Relaxed structures: P6/mmm TaB2(10-11) on Pm-3m TiTc(110)

6 cells of TaB2(10-11) on 6 of TiTc(110), with [1-210] along [2-21]; the film is strained by +2.7% and +0.2% in the plane and −0.2% along its normal. The learned potential PET-MAD placed the film on the substrate, for up to three pairs of terminations. DFT then relaxed up to 6 Å on each side of the interface, with the rest of the substrate held and the rest of the film rigid, and the same atoms of each slab alone.

The interface (72 B, 36 Ta, 36 Tc and 36 Ti atoms), relaxed in r2SCAN+rVV10:
180
Lattice="3.088 8.7343 0 -9.2641 0 0 0 0 38.4" pbc="T T F"
Tc -7.718 4.365 7.326
Tc -4.63 4.365 7.326
Tc -1.542 4.365 7.326
Tc -4.63 8.732 7.326
Tc -1.542 8.732 7.326
Tc 1.546 8.732 7.326
Ti -6.174 2.178 7.387
Ti -3.086 2.178 7.387
Ti 0.002 2.178 7.387
Ti -6.174 6.545 7.387
Ti -3.086 6.545 7.387
Ti 0.002 6.545 7.387
Tc -7.717 2.183 9.455
Tc -4.629 2.183 9.455
Tc -1.541 2.183 9.455
Ti -6.172 4.366 9.473
Ti -3.084 4.366 9.473
Ti 0.004 4.366 9.473
Tc -4.629 6.55 9.455
Tc -1.541 6.55 9.455
Tc 1.547 6.55 9.455
Ti -6.172 8.733 9.473
Ti -3.084 8.733 9.473
Ti 0.004 8.733 9.473
Tc -7.72 -0.001 11.63
Tc -4.632 -0.001 11.63
Tc -1.544 -0.001 11.63
Ti -6.178 2.183 11.634
Ti -3.09 2.183 11.634
Ti -0.002 2.183 11.634
Tc -4.632 4.367 11.63
Tc -1.544 4.367 11.63
Tc 1.544 4.367 11.63
Ti -6.178 6.55 11.634
Ti -3.09 6.55 11.634
Ti -0.002 6.55 11.634
Ti -6.186 0.033 13.781
Ti -0.01 0.016 13.804
Tc -7.73 2.181 13.825
Tc -4.641 2.189 13.805
Tc -1.549 2.163 13.824
Ti 0 4.327 13.798
Ti -6.2 4.361 13.792
Ti -3.098 4.352 13.764
Tc -1.552 6.544 13.78
Tc 1.539 6.544 13.803
Tc -4.645 6.566 13.781
Ti 0.002 8.728 13.793
Ti -3.107 6.591 15.844
Ti -3.103 2.145 15.949
Tc -4.674 4.409 15.949
Ti -0.013 6.511 15.907
Ti -6.202 6.57 15.931
Tc -7.751 0.013 16.028
Tc -4.634 0.001 15.977
Ti -0.008 2.137 16.047
Ti -6.199 2.215 16.001
Tc -1.548 4.323 15.956
Tc 1.522 4.329 16.044
Tc 1.526 8.71 16.062
Ti -3.101 4.454 17.836
Ti -3.03 8.733 18.013
Ti -0.088 4.287 18.123
Tc -1.552 6.477 18.094
Ti 3.016 8.662 18.144
Tc -4.65 2.305 18.169
Ti -6.183 4.533 18.169
Tc 1.41 6.449 18.158
Tc -4.563 6.599 18.219
Ti -0.118 8.584 18.165
Tc -7.639 2.136 18.451
Tc -1.716 2.09 18.459
B -0.091 6.297 19.903
B -5.796 3.243 20.024
B -2.038 0.443 20.101
B -6.887 0.463 20.113
B -1.083 3.354 20.131
B -4.733 6.192 20.257
Ta -4.478 1.239 20.517
Ta -3.461 4.12 20.544
Ta -2.479 7.117 20.491
Ta 0.141 1.28 20.632
Ta 1.203 4.187 20.598
B -1.15 5.022 20.618
Ta 2.253 7.049 20.559
B -4.808 7.903 20.686
B -0.097 7.939 20.712
B -6.873 2.078 20.769
B -2.143 2.087 20.766
B -5.795 4.922 20.77
B -2.239 5.392 22.149
B -7.9 2.468 22.232
B -3.268 2.456 22.191
B -6.867 5.361 22.218
B -5.85 8.291 22.239
B -1.218 8.291 22.17
Ta -2.032 0.383 22.536
Ta -5.617 3.271 22.532
Ta -1.002 3.305 22.538
Ta 0.02 6.22 22.48
Ta -6.661 0.391 22.555
Ta -4.591 6.21 22.566
B -4.338 1.198 22.878
B 0.301 1.202 22.927
B -3.301 4.119 22.856
B 1.325 4.118 22.901
B -2.274 7.024 22.866
B 2.362 7.024 22.902
B -5.412 1.589 24.269
B -0.79 1.603 24.273
B -4.381 4.503 24.259
B 0.241 4.515 24.265
B -3.348 7.417 24.263
B 1.267 7.412 24.264
Ta -7.752 2.412 24.634
Ta -3.117 2.417 24.62
Ta -6.715 5.317 24.63
Ta -2.082 5.329 24.617
Ta -5.678 8.231 24.634
Ta -1.062 8.236 24.613
B -6.474 0.333 24.95
B -1.842 0.333 24.95
B -5.444 3.244 24.95
B -0.812 3.244 24.95
B -4.415 6.156 24.95
B 0.217 6.156 24.95
B -7.555 0.716 26.332
B -2.923 0.716 26.332
B -6.526 3.627 26.332
B -1.894 3.627 26.332
B -5.497 6.538 26.332
B -0.865 6.538 26.332
Ta -5.244 1.535 26.677
Ta -0.612 1.535 26.677
Ta -4.215 4.447 26.677
Ta 0.418 4.447 26.677
Ta -3.185 7.358 26.677
Ta 1.447 7.358 26.677
B -7.576 2.36 27.02
B -2.943 2.36 27.02
B -6.546 5.272 27.02
B -1.914 5.272 27.02
B -5.517 8.183 27.02
B -0.885 8.183 27.02
B -4.048 2.75 28.404
B 0.584 2.75 28.404
B -3.019 5.661 28.404
B 1.613 5.661 28.404
B -1.989 8.573 28.404
B 2.643 8.573 28.404
Ta -7.399 0.66 28.728
Ta -2.767 0.66 28.728
Ta -6.37 3.571 28.728
Ta -1.738 3.571 28.728
Ta -5.341 6.483 28.728
Ta -0.709 6.483 28.728
B -5.13 1.495 29.086
B -0.498 1.495 29.086
B -4.1 4.407 29.086
B 0.532 4.407 29.086
B -3.071 7.318 29.086
B 1.561 7.318 29.086
Ta -3.905 2.7 30.714
Ta 0.727 2.7 30.714
Ta -2.875 5.611 30.714
Ta 1.757 5.611 30.714
Ta -1.846 8.523 30.714
Ta 2.786 8.523 30.714
B -6.2 1.875 30.776
B -1.568 1.875 30.776
B -5.17 4.786 30.776
B -0.538 4.786 30.776
B -4.141 7.697 30.776
B 0.491 7.697 30.776
B -7.335 0.637 31.109
B -2.703 0.637 31.109
B -6.305 3.549 31.109
B -1.673 3.549 31.109
B -5.276 6.46 31.109
B -0.644 6.46 31.109

The strained slab of P6/mmm TaB2(10-11) alone (72 B and 36 Ta atoms), relaxed in r2SCAN+rVV10:
108
Lattice="3.088 8.7343 0 -9.2641 0 0 0 0 24" pbc="T T F"
B -6.725 0.385 6.521
B -2.093 0.385 6.521
B -5.696 3.297 6.521
B -1.064 3.297 6.521
B -4.666 6.208 6.521
B -0.034 6.208 6.521
B -6.815 2.057 6.847
B -2.183 2.057 6.848
B -5.785 4.969 6.847
B -1.153 4.969 6.848
B -4.756 7.88 6.848
B -0.124 7.88 6.847
Ta -4.472 1.228 6.939
Ta 0.16 1.228 6.939
Ta -3.443 4.14 6.939
Ta 1.189 4.14 6.939
Ta -2.414 7.051 6.939
Ta 2.218 7.051 6.939
B -7.881 2.432 8.561
B -3.249 2.432 8.561
B -6.852 5.344 8.561
B -2.22 5.344 8.561
B -5.822 8.255 8.561
B -1.19 8.255 8.561
Ta -6.635 0.355 8.922
Ta -2.003 0.355 8.922
Ta -5.606 3.266 8.922
Ta -0.974 3.266 8.922
Ta -4.576 6.178 8.922
Ta 0.056 6.178 8.922
B -4.333 1.178 9.231
B 0.299 1.178 9.231
B -3.304 4.09 9.231
B 1.328 4.09 9.231
B -2.275 7.001 9.231
B 2.357 7.001 9.231
B -5.429 1.573 10.623
B -0.797 1.573 10.623
B -4.399 4.485 10.623
B 0.233 4.485 10.623
B -3.37 7.396 10.623
B 1.262 7.396 10.623
Ta -7.773 2.393 10.979
Ta -3.141 2.393 10.979
Ta -6.744 5.304 10.979
Ta -2.112 5.304 10.979
Ta -5.715 8.216 10.979
Ta -1.083 8.216 10.979
B -6.488 0.312 11.311
B -1.856 0.312 11.311
B -5.459 3.223 11.311
B -0.827 3.223 11.311
B -4.43 6.135 11.311
B 0.202 6.135 11.311
B -7.57 0.694 12.693
B -2.938 0.694 12.693
B -6.541 3.606 12.693
B -1.909 3.606 12.693
B -5.511 6.517 12.693
B -0.879 6.517 12.693
Ta -5.258 1.514 13.038
Ta -0.626 1.514 13.038
Ta -4.229 4.425 13.038
Ta 0.403 4.425 13.038
Ta -3.2 7.337 13.038
Ta 1.432 7.337 13.038
B -7.59 2.339 13.381
B -2.958 2.339 13.381
B -6.561 5.25 13.381
B -1.929 5.25 13.381
B -5.531 8.162 13.381
B -0.899 8.162 13.381
B -4.063 2.728 14.764
B 0.57 2.728 14.764
B -3.033 5.64 14.764
B 1.599 5.64 14.764
B -2.004 8.551 14.764
B 2.628 8.551 14.764
Ta -7.414 0.639 15.089
Ta -2.782 0.639 15.089
Ta -6.385 3.55 15.089
Ta -1.753 3.55 15.089
Ta -5.355 6.462 15.089
Ta -0.723 6.462 15.089
B -5.144 1.474 15.447
B -0.512 1.474 15.447
B -4.115 4.385 15.447
B 0.517 4.385 15.447
B -3.085 7.297 15.447
B 1.547 7.297 15.447
B -6.214 1.853 17.137
B -1.582 1.853 17.137
Ta -3.919 2.678 17.075
Ta 0.713 2.678 17.075
B -5.185 4.764 17.137
B -0.553 4.764 17.137
Ta -2.89 5.59 17.075
Ta 1.742 5.59 17.075
B -4.156 7.676 17.137
B 0.476 7.676 17.137
Ta -1.861 8.501 17.075
Ta 2.772 8.501 17.075
B -7.349 0.616 17.47
B -2.717 0.616 17.47
B -6.32 3.527 17.47
B -1.688 3.527 17.47
B -5.291 6.439 17.47
B -0.659 6.439 17.47
